Relaxed surfaces of SrBeF4 (Cmcm)

Miller indices refer to the conventional cell with roughly a = 7.0 Å, b = 6.3 Å, c = 7.3 Å. A slab's termination, or an adsorbate's site, needn't be the most stable one. Unless it was free, the lattice is the bulk crystal's, which may come from another functional.

A (100) slab (6 Be, 24 F and 6 Sr atoms), relaxed in r2SCAN:
36
Lattice="6.3381 0 0 0 7.3167 0 0 0 24.995" pbc="T T F"
F 6.228 1.829 7.742
F 0.11 5.487 7.742
F 1.93 0.608 8.793
Be 0.946 1.829 8.818
F 1.93 3.05 8.793
F 4.408 4.266 8.793
Be 5.392 5.487 8.818
F 4.408 6.709 8.793
Sr 4.179 1.829 8.987
Sr 2.16 5.487 8.987
F 0.131 1.829 10.176
F 6.207 5.487 10.176
F 3.198 1.829 11.258
F 3.14 5.487 11.258
F 5.049 0.593 12.498
Sr 0.952 1.829 12.498
Be 4.119 1.829 12.498
F 5.049 3.065 12.498
F 1.289 4.252 12.498
Be 2.219 5.487 12.498
Sr 5.386 5.487 12.498
F 1.289 6.723 12.498
F 3.198 1.829 13.737
F 3.14 5.487 13.737
F 0.131 1.829 14.819
F 6.207 5.487 14.819
Sr 4.179 1.829 16.008
Sr 2.16 5.487 16.008
F 1.93 0.608 16.202
Be 0.946 1.829 16.177
F 1.93 3.05 16.202
F 4.408 4.266 16.202
Be 5.392 5.487 16.177
F 4.408 6.709 16.202
F 6.228 1.829 17.253
F 0.11 5.487 17.253

A (001) slab (4 Be, 16 F and 4 Sr atoms), relaxed in r2SCAN:
24
Lattice="4.7648 0 0 -0.5494 4.733 0 0 0 28.8515" pbc="T T F"
F 2.882 3.236 7.74
F 3.808 0.776 8.891
F 0.332 3.872 8.891
Be 3.54 3.975 8.892
Sr 1.477 1.658 8.951
F 2.961 3.324 10.198
F 1.242 1.395 11.348
Be 0.623 0.7 12.592
F 3.849 0.836 12.596
Sr 2.733 3.069 12.6
F 0.386 3.919 12.596
F 1.247 1.4 13.827
F 2.969 3.333 15.025
F 3.829 0.814 16.256
Sr 1.482 1.664 16.251
F 0.367 3.897 16.256
Be 3.592 4.033 16.26
F 2.973 3.338 17.504
F 1.255 1.409 18.654
Sr 2.738 3.075 19.901
Be 0.675 0.758 19.959
F 3.884 0.861 19.96
F 0.407 3.957 19.96
F 1.333 1.497 21.111

A (010) slab (8 Be, 32 F and 8 Sr atoms), relaxed in r2SCAN:
48
Lattice="7.1163 0 0 0 7.3167 0 0 0 28.0488" pbc="T T F"
F 1.316 1.829 7.791
F 5.801 1.829 7.791
Be 0 1.829 8.557
Sr 3.558 1.829 8.684
F 3.558 4.215 8.963
F 3.558 6.76 8.963
F 0 0.562 9.546
F 0 3.096 9.546
Be 3.558 5.487 9.802
Sr 0 5.487 10.021
F 2.315 5.487 10.784
F 4.801 5.487 10.784
F 2.32 1.829 10.906
F 4.796 1.829 10.906
Sr 0 1.829 11.752
Be 3.558 1.829 11.831
F 0 4.255 12.175
F 0 6.72 12.175
F 3.558 0.591 12.758
F 3.558 3.068 12.758
Sr 3.558 5.487 13.046
Be 0 5.487 13.129
F 1.243 1.829 14.018
F 5.873 1.829 14.018
F 1.243 5.487 14.031
F 5.873 5.487 14.031
Be 0 1.829 14.92
Sr 3.558 1.829 15.003
F 3.558 4.249 15.291
F 3.558 6.726 15.291
F 0 0.596 15.874
F 0 3.062 15.874
Be 3.558 5.487 16.218
Sr 0 5.487 16.297
F 2.32 5.487 17.143
F 4.796 5.487 17.143
F 2.315 1.829 17.265
F 4.801 1.829 17.265
Sr 0 1.829 18.027
Be 3.558 1.829 18.247
F 0 4.22 18.503
F 0 6.755 18.503
F 3.558 0.557 19.086
F 3.558 3.102 19.086
Sr 3.558 5.487 19.365
Be 0 5.487 19.492
F 1.316 5.487 20.258
F 5.801 5.487 20.258

A (201) slab (8 Be, 32 F and 8 Sr atoms), relaxed in r2SCAN:
48
Lattice="6.3381 0 0 -3.169 8.136 0 0 0 28.8286" pbc="T T F"
F 2.971 7.106 7.696
F -1.154 5.772 8.097
Be -2.248 6.691 8.647
Sr 0.92 6.707 8.876
F -1.373 7.88 9.254
F 0.094 2.441 9.398
F 4.377 0.827 9.692
F 3.254 6.054 9.858
Be 5.358 1.893 10.31
Sr 2.123 1.769 10.516
F 4.362 2.966 10.855
F 0.027 5.719 10.926
F -0.187 1.238 11.51
F 1.845 4.008 11.471
Be 0.931 5.122 12.031
Sr 4.102 5.119 11.953
F 3.159 0.759 12.507
F 1.877 6.216 12.583
F -0.01 4.565 13.119
F -1.886 7.284 13.071
Be 2.218 0.247 13.629
Sr 5.387 0.259 13.631
F 1.29 1.396 14.104
F 3.211 4.088 14.067
F 5.048 2.428 14.724
F -0.042 7.871 14.762
Sr 0.951 3.564 15.198
Be 4.12 3.576 15.199
F 3.179 7.394 15.709
F -1.283 4.675 15.758
F 1.292 5.743 16.246
F 3.179 3.064 16.321
Be 2.238 6.837 16.797
Sr -0.933 6.84 16.875
F 0.187 2.585 17.318
F 1.324 7.951 17.358
F 3.143 6.24 17.902
F 1.976 0.857 17.974
Sr 4.215 2.054 18.313
Be 0.98 1.93 18.518
F -0.085 5.905 18.971
F 1.961 2.996 19.137
F -0.094 1.382 19.43
F 4.542 4.079 19.574
Sr 2.249 5.252 19.952
Be -0.921 5.269 20.181
F -2.015 6.187 20.732
F 0.198 4.853 21.132
